Relaxed structures from a DFT study of a free-standing (101) film of 2 cation layers cut from tetragonal (P42/nmc) ZrO2; indexed on a 3.6 × 3.6 × 5.2 Å cell, with 4 × (O replaced by 2 F) on each face per 45 Å² cell

They can include metastable forms, forms that only their symmetry keeps from distorting, and reference structures, such as a clean host or a free molecule. Many lattices were held, and may come from another functional. Learned potentials proposed many of the starting structures, and made any amorphous part.

A film (16 F, 8 O and 8 Zr atoms), relaxed in r2SCAN+rVV10:
32
Lattice="7.1895 0 0 3.5947 6.3247 0 0 0 22.6" pbc="T T F"
F 1.953 1.739 7.017
F 3.788 4.194 7.495
F 6.768 1.869 8.173
F 6.001 5.925 8.538
F 8.43 6.23 8.458
Zr 1.574 1.504 8.828
O 8.719 3.591 9.177
Zr 3.608 4.084 9.376
F 3.706 6.188 9.405
O 3.503 1.978 9.503
Zr 5.461 1.43 9.731
O 5.563 3.589 9.736
Zr 7.288 4.864 9.825
F 7.422 1.818 10.71
O 8.638 6.123 10.867
F 5.836 6.074 11.096
F 3.185 4.167 11.504
O 7.573 4.118 11.733
F 5.195 2.099 11.89
Zr 8.923 5.377 12.775
O 7.053 0.328 12.864
Zr 7.156 2.487 12.869
O 1.924 1.938 13.098
F 5.316 4.053 13.195
Zr 5.413 6.157 13.224
O 3.898 0.325 13.423
Zr 3.853 2.413 13.772
F 7.781 4.011 14.143
F 3.021 4.317 14.062
F 5.848 2.048 14.427
F 5.233 6.046 15.105
F 3.473 2.179 15.583
